Relaxed structures from a DFT study of these cases:
- bis(cyclopentadienyl)ruthenium adsorbed on AlN(0001), with NH2 on three in four of the top Al atoms and NH3 on the rest
- the reaction N-H* + RuCp2 → N-Ru(C5H5)* + CpH (RuCp2 = bis(cyclopentadienyl)ruthenium) on AlN(0001), with NH2 on three in four of the top Al atoms and NH3 on the rest

They can include metastable forms and reference structures, such as a clean host or a free molecule. Learned potentials proposed many of the starting structures, and made any amorphous part.

A slab (Al48C10H46N60Ru), relaxed in r2SCAN+rVV10 with the first 57 atoms held:
165
Lattice="10.7517 0 0 -5.3759 9.3113 0 0 0 32.5" pbc="T T F"
H 1.787 0.009 6
H -0.886 1.552 6
H 1.786 3.095 6
H 7.163 3.113 6
H 4.49 4.656 6
H 1.787 6.216 6
H 7.163 6.199 6
H -0.885 7.759 6
H 1.787 9.303 6
N 7.169 0.002 7.022
N 4.48 1.552 7.023
N 9.854 1.552 7.022
N 1.793 3.106 7.022
N 7.169 3.103 7.022
N -0.896 4.656 7.023
N 4.478 4.656 7.022
N -3.583 6.209 7.023
N 1.793 6.206 7.022
N -0.897 7.76 7.023
N 4.48 7.759 7.023
N -3.583 9.31 7.023
Al 3.621 0.063 7.587
Al 0.896 1.552 7.617
Al 6.199 1.552 7.587
Al 3.62 3.04 7.587
Al -1.755 3.167 7.587
Al 0.823 4.656 7.587
Al 6.272 4.656 7.617
Al -1.755 6.144 7.587
Al 3.62 6.271 7.587
Al 0.896 7.76 7.617
Al 6.199 7.759 7.587
Al 3.621 9.248 7.587
N 3.584 0 9.482
N 8.96 0 9.482
N 0.896 1.552 9.482
N 6.272 1.552 9.482
N -1.792 3.104 9.482
N 3.584 3.104 9.482
N 0.896 4.656 9.482
N 6.272 4.656 9.482
N -1.792 6.208 9.482
N 3.584 6.208 9.482
N -4.48 7.759 9.482
N 0.896 7.759 9.482
Al 1.792 0 10.07
Al 7.168 0 10.07
Al -0.896 1.552 10.07
Al 4.48 1.552 10.07
Al 1.792 3.104 10.07
Al 7.168 3.104 10.07
Al -0.896 4.656 10.07
Al 4.48 4.656 10.07
Al -3.584 6.208 10.07
Al 1.792 6.208 10.07
Al -0.896 7.759 10.07
Al 4.48 7.759 10.07
N 1.789 0.005 11.947
N 1.788 3.101 11.947
N 4.485 4.654 11.948
N 1.791 6.213 11.948
N 7.165 6.202 11.947
N -0.889 7.759 11.947
N 7.165 -0.001 11.954
N -0.894 1.551 11.954
N 4.482 1.553 11.957
N 7.168 3.106 11.954
N -0.896 4.654 11.956
N 4.478 7.76 11.956
Al 8.955 0.003 12.57
Al 0.895 1.553 12.581
Al 6.277 1.554 12.573
Al 3.578 3.108 12.559
Al 8.959 3.1 12.57
Al 0.902 4.658 12.559
Al 6.272 4.653 12.583
Al -1.795 6.212 12.556
Al 3.583 6.201 12.559
Al -4.475 7.759 12.555
Al 0.898 7.761 12.583
Al -1.794 9.307 12.556
N 3.572 3.106 14.437
N 0.904 4.663 14.438
N -1.795 6.215 14.432
N 3.586 6.197 14.438
N -4.474 7.757 14.43
N -1.796 9.306 14.431
N 0.895 1.553 14.46
N 6.271 1.559 14.463
N -1.786 3.102 14.458
N 6.273 4.651 14.464
N 0.899 7.761 14.464
N 3.577 9.309 14.458
Al 4.466 1.55 14.978
Al -0.891 4.668 14.977
Al 4.487 7.752 14.975
Al 7.157 0.001 15.094
Al -0.891 1.544 15.083
Al 1.782 3.106 15.074
Al 7.176 3.111 15.095
Al 4.482 4.645 15.071
Al -3.584 6.209 15.068
Al 1.799 6.215 15.072
Al -0.899 7.759 15.072
Al -3.582 9.308 15.067
N 7.031 0.042 16.942
N 1.809 0.053 16.927
N 9.885 1.411 16.926
N 4.367 1.559 16.915
N 1.673 3.139 16.935
N 7.278 3.199 16.943
N 4.508 4.525 16.929
N -0.838 4.743 16.914
N 7.109 6.207 16.93
N 1.878 6.276 16.936
N -0.872 7.707 16.932
N 4.52 7.653 16.908
H 0.91 0.463 17.189
H 3.477 1.103 17.193
H 4.395 2.546 17.226
H 0.004 4.23 17.229
H 7.201 5.233 17.224
H -0.796 5.742 17.193
H 5.366 7.116 17.179
H 3.661 7.167 17.217
H -0.071 8.261 17.236
H 5.15 1.031 17.305
H 1.618 2.207 17.33
H -1.685 4.322 17.3
H 5.332 4.954 17.335
H 1.092 6.781 17.334
H 4.575 8.58 17.332
H 7.141 0.941 17.39
H 9.051 1.047 17.363
H 7.99 2.651 17.404
H 2.485 3.539 17.392
H 3.743 5.001 17.393
H 1.808 5.358 17.362
H -2.857 6.666 17.377
H -1.658 8.16 17.384
H -3.572 8.463 17.391
H -0.454 2.11 17.528
H 6.457 3.244 17.531
H 2.039 8.632 17.538
H 5.844 6.286 19.208
H 0.436 0.636 19.339
H 3.128 6.311 19.269
H 8.48 0.651 19.494
C 3.79 6.274 20.123
C 5.22 6.262 20.091
C -0.154 0.584 20.241
C 9.17 0.593 20.322
Ru 4.541 8.038 21.162
C 5.69 6.208 21.438
C 3.379 6.226 21.491
C 0.359 0.503 21.571
C 8.803 0.517 21.701
H 6.723 6.182 21.747
H 1.403 0.483 21.845
H 2.361 6.217 21.846
H 7.797 0.511 22.09
C 4.553 6.186 22.304
C 10.004 0.463 22.472
H 4.577 6.142 23.382
H 10.064 0.405 23.548

A slab (Al48C10H46N60Ru), relaxed in r2SCAN+rVV10 with the first 57 atoms held:
165
Lattice="10.7517 0 0 -5.3759 9.3113 0 0 0 32.5" pbc="T T F"
H 1.787 0.009 6
H -0.886 1.552 6
H 1.786 3.095 6
H 7.163 3.113 6
H 4.49 4.656 6
H 1.787 6.216 6
H 7.163 6.199 6
H -0.885 7.759 6
H 1.787 9.303 6
N 7.169 0.002 7.022
N 4.48 1.552 7.023
N 9.854 1.552 7.022
N 1.793 3.106 7.022
N 7.169 3.103 7.022
N -0.896 4.656 7.023
N 4.478 4.656 7.022
N -3.583 6.209 7.023
N 1.793 6.206 7.022
N -0.897 7.76 7.023
N 4.48 7.759 7.023
N -3.583 9.31 7.023
Al 3.621 0.063 7.587
Al 0.896 1.552 7.617
Al 6.199 1.552 7.587
Al 3.62 3.04 7.587
Al -1.755 3.167 7.587
Al 0.823 4.656 7.587
Al 6.272 4.656 7.617
Al -1.755 6.144 7.587
Al 3.62 6.271 7.587
Al 0.896 7.76 7.617
Al 6.199 7.759 7.587
Al 3.621 9.248 7.587
N 3.584 0 9.482
N 8.96 0 9.482
N 0.896 1.552 9.482
N 6.272 1.552 9.482
N -1.792 3.104 9.482
N 3.584 3.104 9.482
N 0.896 4.656 9.482
N 6.272 4.656 9.482
N -1.792 6.208 9.482
N 3.584 6.208 9.482
N -4.48 7.759 9.482
N 0.896 7.759 9.482
Al 1.792 0 10.07
Al 7.168 0 10.07
Al -0.896 1.552 10.07
Al 4.48 1.552 10.07
Al 1.792 3.104 10.07
Al 7.168 3.104 10.07
Al -0.896 4.656 10.07
Al 4.48 4.656 10.07
Al -3.584 6.208 10.07
Al 1.792 6.208 10.07
Al -0.896 7.759 10.07
Al 4.48 7.759 10.07
N 1.791 0.008 11.945
N 7.163 6.203 11.945
N -0.889 7.757 11.945
N -0.893 1.549 11.952
N 4.481 1.554 11.958
N 1.786 3.103 11.951
N 7.169 3.108 11.951
N -0.894 4.654 11.958
N 4.483 4.652 11.951
N 1.794 6.212 11.951
N 4.477 7.759 11.957
N 1.788 9.31 11.952
Al -4.474 7.763 12.55
Al 8.953 0.004 12.568
Al 0.895 1.554 12.583
Al 6.278 1.556 12.567
Al 3.575 3.107 12.567
Al 8.96 3.097 12.568
Al 0.903 4.661 12.568
Al 6.271 4.653 12.582
Al -1.797 6.211 12.552
Al 3.585 6.199 12.567
Al 0.898 7.759 12.583
Al -1.792 9.304 12.551
N -1.804 6.212 14.427
N -4.471 7.768 14.423
N -1.788 9.298 14.425
N 0.896 1.554 14.462
N 6.276 1.564 14.451
N -1.783 3.095 14.453
N 3.564 3.099 14.451
N 0.902 4.675 14.454
N 6.27 4.653 14.46
N 3.597 6.193 14.452
N 0.898 7.759 14.462
N 3.572 9.308 14.453
Al 4.475 1.545 14.967
Al -0.9 4.664 14.971
Al 4.489 7.758 14.969
Al 1.802 0.002 15.057
Al 7.154 0.005 15.09
Al 9.859 1.539 15.092
Al 1.768 3.11 15.088
Al 7.179 3.113 15.092
Al 4.485 4.632 15.085
Al 1.81 6.225 15.087
Al 7.158 6.214 15.056
Al -0.897 7.75 15.062
N 1.876 0.112 16.913
N 7.001 0.061 16.934
N 9.888 1.382 16.938
N 4.416 1.472 16.898
N 1.58 3.171 16.929
N 7.289 3.222 16.936
N 4.53 4.443 16.929
N -0.943 4.755 16.902
N 7.026 6.227 16.912
N 1.948 6.367 16.929
N -0.854 7.645 16.925
N 4.582 7.759 16.9
H 1.029 0.585 17.223
H 5.199 0.889 17.216
H 3.504 1.03 17.152
H -1.84 4.367 17.221
H 7.083 5.257 17.223
H -0.875 5.76 17.169
H 5.417 7.197 17.176
H -0.028 8.154 17.238
H 4.691 8.737 17.2
H 4.506 2.423 17.266
H -0.169 4.202 17.279
H 3.712 7.368 17.271
H 7.165 0.93 17.42
H 9.043 1.112 17.419
H 7.949 2.655 17.446
H 1.772 4.043 17.402
H 3.671 4.196 17.4
H 2.593 5.753 17.407
H -2.972 6.691 17.406
H -1.62 8.115 17.395
H -3.504 8.554 17.434
H -0.363 2.08 17.473
H 1.87 2.405 17.522
H 6.432 3.326 17.463
H 5.044 5.103 17.497
H 1.127 6.494 17.505
H 1.976 8.592 17.473
H 2.768 0.866 19.349
H -1.492 6.704 19.277
H -5.149 9.299 19.399
H 6.72 5.813 19.489
C 2.192 0.663 20.238
C -2.03 6.521 20.196
C 0.844 0.185 20.262
C -3.374 6.046 20.312
Ru -3.236 8.026 21.22
C -1.518 6.718 21.515
C 0.455 0.033 21.628
C 2.633 0.805 21.589
C 7.062 5.95 21.702
H -0.53 7.071 21.764
H 3.607 1.147 21.905
H 4.869 9.004 21.979
H 6.122 5.62 22.117
C 1.56 0.416 22.448
C -2.543 6.365 22.446
H 1.58 0.413 23.527
H -2.465 6.405 23.521

A slab (Al48C10H46N60Ru), relaxed in r2SCAN+rVV10 with the first 57 atoms held:
165
Lattice="10.7517 0 0 -5.3759 9.3113 0 0 0 32.5" pbc="T T F"
H 1.787 0.009 6
H -0.886 1.552 6
H 1.786 3.095 6
H 7.163 3.113 6
H 4.49 4.656 6
H 1.787 6.216 6
H 7.163 6.199 6
H -0.885 7.759 6
H 1.787 9.303 6
N 7.169 0.002 7.022
N 4.48 1.552 7.023
N 9.854 1.552 7.022
N 1.793 3.106 7.022
N 7.169 3.103 7.022
N -0.896 4.656 7.023
N 4.478 4.656 7.022
N -3.583 6.209 7.023
N 1.793 6.206 7.022
N -0.897 7.76 7.023
N 4.48 7.759 7.023
N -3.583 9.31 7.023
Al 3.621 0.063 7.587
Al 0.896 1.552 7.617
Al 6.199 1.552 7.587
Al 3.62 3.04 7.587
Al -1.755 3.167 7.587
Al 0.823 4.656 7.587
Al 6.272 4.656 7.617
Al -1.755 6.144 7.587
Al 3.62 6.271 7.587
Al 0.896 7.76 7.617
Al 6.199 7.759 7.587
Al 3.621 9.248 7.587
N 3.584 0 9.482
N 8.96 0 9.482
N 0.896 1.552 9.482
N 6.272 1.552 9.482
N -1.792 3.104 9.482
N 3.584 3.104 9.482
N 0.896 4.656 9.482
N 6.272 4.656 9.482
N -1.792 6.208 9.482
N 3.584 6.208 9.482
N -4.48 7.759 9.482
N 0.896 7.759 9.482
Al 1.792 0 10.07
Al 7.168 0 10.07
Al -0.896 1.552 10.07
Al 4.48 1.552 10.07
Al 1.792 3.104 10.07
Al 7.168 3.104 10.07
Al -0.896 4.656 10.07
Al 4.48 4.656 10.07
Al -3.584 6.208 10.07
Al 1.792 6.208 10.07
Al -0.896 7.759 10.07
Al 4.48 7.759 10.07
N 1.788 0.006 11.947
N 1.788 3.1 11.948
N 4.485 4.654 11.948
N 1.791 6.213 11.948
N 7.165 6.202 11.947
N -0.889 7.759 11.947
N -0.894 1.55 11.954
N 4.482 1.554 11.956
N 7.168 3.106 11.954
N -0.895 4.653 11.957
N 4.478 7.76 11.957
N 1.79 9.31 11.955
Al 8.956 0.003 12.572
Al 0.894 1.554 12.581
Al 6.277 1.554 12.572
Al 3.579 3.109 12.559
Al 8.959 3.098 12.571
Al 0.903 4.659 12.559
Al 6.272 4.654 12.583
Al -1.795 6.212 12.554
Al 3.583 6.201 12.561
Al -4.475 7.759 12.555
Al 0.898 7.76 12.584
Al -1.794 9.307 12.552
N 3.574 3.107 14.438
N 0.906 4.664 14.438
N -1.795 6.213 14.429
N 3.588 6.196 14.44
N -4.473 7.757 14.43
N -1.795 9.307 14.426
N 0.892 1.555 14.461
N 6.272 1.559 14.461
N -1.785 3.099 14.46
N 6.273 4.652 14.464
N 0.899 7.761 14.464
N 3.578 9.307 14.462
Al 4.467 1.55 14.975
Al -0.891 4.666 14.973
Al 4.489 7.749 14.979
Al 1.794 -0.001 15.059
Al 7.157 0.002 15.092
Al 9.86 1.541 15.094
Al 1.782 3.107 15.073
Al 7.176 3.112 15.092
Al 4.484 4.645 15.075
Al -3.582 6.21 15.069
Al 1.8 6.215 15.076
Al -0.902 7.76 15.065
N 7.027 0.047 16.942
N 1.828 0.06 16.914
N 9.894 1.412 16.941
N 4.376 1.554 16.913
N 1.677 3.138 16.935
N 7.284 3.203 16.939
N 4.512 4.533 16.936
N -0.828 4.749 16.909
N 7.117 6.21 16.932
N 1.893 6.29 16.937
N -0.853 7.698 16.92
N 4.533 7.659 16.917
H 0.932 0.447 17.217
H 3.491 1.086 17.187
H 4.396 2.539 17.23
H 0.015 4.237 17.223
H 7.199 5.237 17.23
H -0.779 5.756 17.165
H 5.38 7.123 17.189
H 3.67 7.181 17.232
H -0.046 8.255 17.207
H 5.167 1.03 17.292
H 1.653 2.199 17.317
H -1.676 4.338 17.303
H 5.341 4.962 17.333
H 1.114 6.796 17.344
H 4.594 8.599 17.311
H 7.17 0.945 17.384
H 9.073 1.069 17.418
H 8.005 2.657 17.389
H 2.487 3.553 17.383
H 3.753 5.031 17.388
H 1.849 5.386 17.395
H -2.842 6.66 17.377
H -1.62 8.115 17.433
H -3.506 8.471 17.375
H -0.395 2.097 17.523
H 6.465 3.229 17.531
H 2.05 8.635 17.526
H 2.037 0.618 19.417
H -0.449 6.397 19.365
H -3.998 7.312 19.363
H 0.22 9.002 19.367
C -0.3 7.006 20.242
C -3.827 7.91 20.247
C 0.047 8.393 20.242
C -3.481 9.298 20.281
Ru -1.886 8.14 21.22
C 2.019 0.377 21.649
C -0.414 6.581 21.601
C -3.915 7.447 21.595
C 0.147 8.824 21.6
H 5.777 0.507 21.934
H -0.66 5.585 21.935
H 6.586 6.444 21.905
H 2.268 1.365 22.005
C -0.138 7.704 22.44
C -3.626 8.545 22.462
H -0.138 7.705 23.519
H -3.618 8.517 23.54

A slab (Al48C10H46N60Ru), relaxed in r2SCAN+rVV10 with the first 57 atoms held:
165
Lattice="10.7517 0 0 -5.3759 9.3113 0 0 0 32.5" pbc="T T F"
H 1.787 0.009 6
H -0.886 1.552 6
H 1.786 3.095 6
H 7.163 3.113 6
H 4.49 4.656 6
H 1.787 6.216 6
H 7.163 6.199 6
H -0.885 7.759 6
H 1.787 9.303 6
N 7.169 0.002 7.022
N 4.48 1.552 7.023
N 9.854 1.552 7.022
N 1.793 3.106 7.022
N 7.169 3.103 7.022
N -0.896 4.656 7.023
N 4.478 4.656 7.022
N -3.583 6.209 7.023
N 1.793 6.206 7.022
N -0.897 7.76 7.023
N 4.48 7.759 7.023
N -3.583 9.31 7.023
Al 3.621 0.063 7.587
Al 0.896 1.552 7.617
Al 6.199 1.552 7.587
Al 3.62 3.04 7.587
Al -1.755 3.167 7.587
Al 0.823 4.656 7.587
Al 6.272 4.656 7.617
Al -1.755 6.144 7.587
Al 3.62 6.271 7.587
Al 0.896 7.76 7.617
Al 6.199 7.759 7.587
Al 3.621 9.248 7.587
N 3.584 0 9.482
N 8.96 0 9.482
N 0.896 1.552 9.482
N 6.272 1.552 9.482
N -1.792 3.104 9.482
N 3.584 3.104 9.482
N 0.896 4.656 9.482
N 6.272 4.656 9.482
N -1.792 6.208 9.482
N 3.584 6.208 9.482
N -4.48 7.759 9.482
N 0.896 7.759 9.482
Al 1.792 0 10.07
Al 7.168 0 10.07
Al -0.896 1.552 10.07
Al 4.48 1.552 10.07
Al 1.792 3.104 10.07
Al 7.168 3.104 10.07
Al -0.896 4.656 10.07
Al 4.48 4.656 10.07
Al -3.584 6.208 10.07
Al 1.792 6.208 10.07
Al -0.896 7.759 10.07
Al 4.48 7.759 10.07
N 1.789 0.006 11.947
N 1.788 3.1 11.948
N 4.485 4.654 11.947
N 1.791 6.213 11.948
N 7.165 6.203 11.947
N -0.889 7.76 11.947
N -0.894 1.55 11.954
N 4.481 1.553 11.956
N 7.168 3.106 11.954
N -0.896 4.654 11.956
N 4.478 7.76 11.957
N 1.79 9.31 11.954
Al 8.956 0.003 12.572
Al 0.894 1.553 12.584
Al 6.276 1.554 12.57
Al 3.579 3.108 12.559
Al 8.96 3.099 12.57
Al 0.902 4.658 12.56
Al 6.271 4.654 12.58
Al -1.794 6.212 12.554
Al 3.583 6.201 12.56
Al -4.474 7.76 12.556
Al 0.899 7.761 12.583
Al -1.795 9.307 12.555
N 3.573 3.107 14.438
N 0.904 4.664 14.44
N -1.794 6.214 14.43
N 3.587 6.196 14.439
N -4.473 7.759 14.431
N -1.797 9.307 14.43
N 0.893 1.554 14.464
N 6.271 1.558 14.459
N -1.786 3.1 14.459
N 6.271 4.653 14.459
N 0.901 7.762 14.463
N 3.578 9.307 14.461
Al 4.467 1.55 14.976
Al -0.894 4.667 14.978
Al 4.489 7.749 14.978
Al 7.158 0.003 15.092
Al 9.859 1.542 15.092
Al 1.782 3.107 15.073
Al 7.172 3.114 15.085
Al 4.483 4.646 15.073
Al -3.583 6.21 15.065
Al 1.8 6.215 15.075
Al -0.898 7.76 15.064
Al -3.582 9.309 15.072
N 7.031 0.046 16.94
N 1.829 0.057 16.931
N 9.888 1.413 16.935
N 4.38 1.564 16.914
N 1.688 3.142 16.937
N 7.289 3.201 16.929
N 4.511 4.535 16.935
N -0.825 4.747 16.913
N 7.115 6.203 16.925
N 1.885 6.293 16.937
N -0.858 7.717 16.923
N 4.535 7.658 16.915
H 0.945 0.467 17.236
H 3.493 1.101 17.195
H 4.403 2.551 17.225
H 0.024 4.242 17.219
H 7.219 5.228 17.215
H -0.778 5.746 17.187
H 5.379 7.117 17.189
H 3.669 7.188 17.231
H -0.059 8.285 17.212
H 5.168 1.04 17.298
H 1.666 2.205 17.327
H 8.031 2.651 17.34
H -1.658 4.332 17.332
H 5.349 4.953 17.327
H 1.093 6.791 17.329
H 4.603 8.599 17.304
H 7.168 0.939 17.393
H 9.077 1.049 17.413
H 2.507 3.556 17.37
H 3.76 5.043 17.388
H 1.842 5.388 17.392
H -2.854 6.669 17.37
H -1.644 8.166 17.379
H -3.526 8.473 17.406
H -0.399 2.08 17.534
H 6.489 3.208 17.545
H 2.037 8.626 17.524
H 0.448 3.365 19.278
H -0.842 6.837 19.308
H 8.62 2.524 19.423
H -3.376 5.959 19.581
C -0.121 3.178 20.179
C -1.337 6.613 20.242
C -1.476 2.726 20.255
C -2.682 6.15 20.386
Ru -1.322 4.666 21.23
C 0.369 3.319 21.513
C -0.777 6.75 21.549
C 8.932 2.587 21.635
H 1.362 3.638 21.791
C -2.95 6 21.78
H 0.223 7.086 21.778
H 7.98 2.256 22.021
H 6.87 5.671 22.214
C -0.679 2.954 22.412
C -1.774 6.373 22.5
H -0.618 2.95 23.489
H -1.66 6.373 23.573

A slab (Al48C10H46N60Ru), relaxed in r2SCAN+rVV10 with the first 57 atoms held:
165
Lattice="10.7517 0 0 -5.3759 9.3113 0 0 0 32.5" pbc="T T F"
H 1.787 0.009 6
H -0.886 1.552 6
H 1.786 3.095 6
H 7.163 3.113 6
H 4.49 4.656 6
H 1.787 6.216 6
H 7.163 6.199 6
H -0.885 7.759 6
H 1.787 9.303 6
N 7.169 0.002 7.022
N 4.48 1.552 7.023
N 9.854 1.552 7.022
N 1.793 3.106 7.022
N 7.169 3.103 7.022
N -0.896 4.656 7.023
N 4.478 4.656 7.022
N -3.583 6.209 7.023
N 1.793 6.206 7.022
N -0.897 7.76 7.023
N 4.48 7.759 7.023
N -3.583 9.31 7.023
Al 3.621 0.063 7.587
Al 0.896 1.552 7.617
Al 6.199 1.552 7.587
Al 3.62 3.04 7.587
Al -1.755 3.167 7.587
Al 0.823 4.656 7.587
Al 6.272 4.656 7.617
Al -1.755 6.144 7.587
Al 3.62 6.271 7.587
Al 0.896 7.76 7.617
Al 6.199 7.759 7.587
Al 3.621 9.248 7.587
N 3.584 0 9.482
N 8.96 0 9.482
N 0.896 1.552 9.482
N 6.272 1.552 9.482
N -1.792 3.104 9.482
N 3.584 3.104 9.482
N 0.896 4.656 9.482
N 6.272 4.656 9.482
N -1.792 6.208 9.482
N 3.584 6.208 9.482
N -4.48 7.759 9.482
N 0.896 7.759 9.482
Al 1.792 0 10.07
Al 7.168 0 10.07
Al -0.896 1.552 10.07
Al 4.48 1.552 10.07
Al 1.792 3.104 10.07
Al 7.168 3.104 10.07
Al -0.896 4.656 10.07
Al 4.48 4.656 10.07
Al -3.584 6.208 10.07
Al 1.792 6.208 10.07
Al -0.896 7.759 10.07
Al 4.48 7.759 10.07
N 1.791 0.007 11.945
N 7.162 6.203 11.945
N -0.889 7.757 11.946
N -0.892 1.549 11.951
N 4.48 1.554 11.959
N 1.787 3.103 11.951
N 7.168 3.108 11.952
N -0.894 4.655 11.957
N 4.483 4.652 11.951
N 1.794 6.213 11.951
N 4.478 7.759 11.958
N 1.787 9.31 11.951
Al 8.953 0.003 12.566
Al 0.896 1.554 12.582
Al 6.278 1.556 12.567
Al 3.576 3.108 12.568
Al 8.96 3.097 12.565
Al 0.903 4.661 12.567
Al 6.271 4.654 12.583
Al -1.798 6.211 12.553
Al 3.585 6.199 12.567
Al -4.473 7.762 12.552
Al 0.898 7.76 12.582
Al -1.793 9.304 12.553
N -1.783 3.096 14.449
N -1.805 6.211 14.427
N -4.47 7.768 14.426
N -1.79 9.298 14.428
N 3.572 9.309 14.449
N 0.897 1.554 14.46
N 6.275 1.563 14.451
N 3.564 3.101 14.454
N 0.901 4.674 14.452
N 6.27 4.654 14.463
N 3.597 6.193 14.452
N 0.898 7.759 14.461
Al 4.473 1.546 14.968
Al -0.901 4.664 14.969
Al 4.49 7.759 14.966
Al 1.8 0.004 15.064
Al 7.155 0.005 15.091
Al 9.86 1.539 15.083
Al 1.767 3.111 15.087
Al 7.181 3.111 15.087
Al 4.485 4.633 15.088
Al 1.809 6.225 15.083
Al 7.159 6.214 15.065
Al -0.897 7.748 15.061
N 7.005 0.047 16.932
N 1.87 0.098 16.926
N 9.872 1.377 16.928
N 4.418 1.465 16.897
N 1.574 3.157 16.93
N 7.277 3.227 16.931
N 4.527 4.451 16.933
N -0.949 4.742 16.901
N 7.037 6.239 16.925
N 1.945 6.355 16.929
N -0.857 7.635 16.924
N 4.576 7.756 16.894
H 1.023 0.567 17.244
H 5.208 0.88 17.199
H 3.517 1.02 17.175
H -1.848 4.343 17.204
H -0.887 5.743 17.18
H 5.411 7.201 17.178
H -0.026 8.138 17.235
H 4.678 8.732 17.201
H 4.514 2.407 17.282
H -0.172 4.187 17.27
H 7.057 5.275 17.252
H 3.706 7.36 17.26
H 9.002 1.12 17.371
H 6.4 3.376 17.416
H 1.785 4.017 17.414
H 3.678 4.17 17.402
H 2.587 5.721 17.385
H -2.932 6.671 17.402
H -1.622 8.112 17.387
H -3.535 8.515 17.403
H 7.15 0.891 17.463
H -0.402 2.087 17.468
H 1.869 2.377 17.503
H 7.885 2.631 17.47
H 5.02 5.116 17.515
H 1.117 6.458 17.5
H 1.943 8.563 17.474
H 6.3 2.107 19.249
H 9.524 0.242 19.339
H 2.713 7.257 19.335
H -0.437 9.076 19.336
C 6.002 1.572 20.138
C 5.276 0.341 20.183
C 3.029 7.812 20.207
C 3.777 9.03 20.208
Ru 7.211 0.063 21.15
C 6.249 1.991 21.481
C 5.074 0.002 21.556
C 9.351 0.113 21.566
C 2.767 7.454 21.565
H 6.77 2.888 21.778
H 9.887 0.988 21.899
H 2.227 6.58 21.897
H -0.823 8.442 21.922
C 5.675 1.021 22.357
C 3.352 8.45 22.405
H 5.689 1.054 23.436
H 3.331 8.463 23.483

A slab (Al48C5H40N60Ru), relaxed in r2SCAN+rVV10 with the first 57 atoms held:
154
Lattice="10.7517 0 0 -5.3759 9.3113 0 0 0 32.5" pbc="T T F"
H 1.787 0.009 6
H -0.886 1.552 6
H 1.786 3.095 6
H 7.163 3.113 6
H 4.49 4.656 6
H 1.787 6.216 6
H 7.163 6.199 6
H -0.885 7.759 6
H 1.787 9.303 6
N 7.169 0.002 7.022
N 4.48 1.552 7.023
N 9.854 1.552 7.022
N 1.793 3.106 7.022
N 7.169 3.103 7.022
N -0.896 4.656 7.023
N 4.478 4.656 7.022
N -3.583 6.209 7.023
N 1.793 6.206 7.022
N -0.897 7.76 7.023
N 4.48 7.759 7.023
N -3.583 9.31 7.023
Al 3.621 0.063 7.587
Al 0.896 1.552 7.617
Al 6.199 1.552 7.587
Al 3.62 3.04 7.587
Al -1.755 3.167 7.587
Al 0.823 4.656 7.587
Al 6.272 4.656 7.617
Al -1.755 6.144 7.587
Al 3.62 6.271 7.587
Al 0.896 7.76 7.617
Al 6.199 7.759 7.587
Al 3.621 9.248 7.587
N 3.584 0 9.482
N 8.96 0 9.482
N 0.896 1.552 9.482
N 6.272 1.552 9.482
N -1.792 3.104 9.482
N 3.584 3.104 9.482
N 0.896 4.656 9.482
N 6.272 4.656 9.482
N -1.792 6.208 9.482
N 3.584 6.208 9.482
N -4.48 7.759 9.482
N 0.896 7.759 9.482
Al 1.792 0 10.07
Al 7.168 0 10.07
Al -0.896 1.552 10.07
Al 4.48 1.552 10.07
Al 1.792 3.104 10.07
Al 7.168 3.104 10.07
Al -0.896 4.656 10.07
Al 4.48 4.656 10.07
Al -3.584 6.208 10.07
Al 1.792 6.208 10.07
Al -0.896 7.759 10.07
Al 4.48 7.759 10.07
N 4.474 1.552 11.945
N 7.168 3.109 11.948
N 4.483 4.656 11.947
N 7.168 6.203 11.948
N -0.892 7.759 11.949
N 1.792 9.304 11.948
N 1.787 0.005 11.951
N -0.891 1.555 11.953
N 1.789 3.099 11.954
N -0.894 4.658 11.962
N 1.792 6.21 11.952
N 4.48 7.76 11.961
Al 6.267 1.551 12.537
Al 8.96 0.008 12.562
Al 0.896 1.552 12.592
Al 3.585 3.106 12.568
Al 8.96 3.101 12.564
Al 0.905 4.655 12.568
Al 6.268 4.658 12.575
Al -1.795 6.214 12.568
Al 3.583 6.2 12.567
Al -4.471 7.757 12.563
Al 0.894 7.757 12.576
Al -1.796 9.31 12.565
N 6.267 1.548 14.4
N 3.59 3.109 14.442
N -4.469 7.745 14.44
N -1.797 9.305 14.437
N 8.959 0.012 14.451
N 0.888 1.554 14.479
N 8.954 3.105 14.456
N 0.907 4.66 14.453
N 6.265 4.652 14.451
N -1.791 6.214 14.455
N 3.586 6.205 14.454
N 0.896 7.761 14.457
Al 7.149 0.016 15.022
Al 4.486 1.543 15.026
Al 7.14 3.089 15.02
Al -0.892 4.66 14.984
Al 4.492 7.762 14.967
Al -0.899 1.556 15.102
Al 1.802 3.101 15.08
Al 4.481 4.656 15.091
Al 1.8 6.218 15.081
Al 7.174 6.191 15.091
Al -0.894 7.769 15.077
Al -3.581 9.307 15.091
N 7.187 0.095 16.903
N 4.499 1.561 16.899
N 7.136 2.992 16.903
N 1.714 3.12 16.946
N -0.775 4.742 16.931
N 4.525 4.745 16.932
N 7.184 6.146 16.932
N 1.858 6.345 16.943
N -0.849 7.696 16.941
N 4.477 7.798 16.912
N -3.564 9.288 16.94
N -0.835 1.524 16.97
H 8.104 2.802 17.142
H 8.142 0.312 17.155
H 3.811 0.872 17.214
H 4.062 2.44 17.155
H 0.071 4.218 17.223
H -0.7 5.749 17.179
H 3.586 7.384 17.235
H 4.579 8.774 17.224
H -0.076 2.093 17.335
H 1.894 2.196 17.333
H 2.472 3.684 17.323
H 6.972 3.929 17.261
H 0.986 6.726 17.306
H 5.267 7.258 17.267
H -1.748 7.955 17.337
H -3.602 8.337 17.296
H 1.7 8.476 17.295
H 1.009 0.438 17.351
H -1.589 4.374 17.409
H 1.969 5.473 17.444
H 6.402 5.702 17.4
H -0.238 8.398 17.36
H 4.939 4.048 17.542
H 3.899 5.317 17.477
H -2.815 6.333 17.573
H 9.18 1.58 17.664
Ru 6.194 1.525 18.265
H 4.222 0.219 19.943
C 6.459 0.333 19.998
C 5.119 0.823 19.966
C 5.178 2.265 19.992
C 6.56 2.63 20.033
H 4.337 2.943 20.024
H 1.364 8.6 19.982
C 7.372 1.445 20.07
H 6.934 3.647 20.051
H 8.441 1.397 20.216
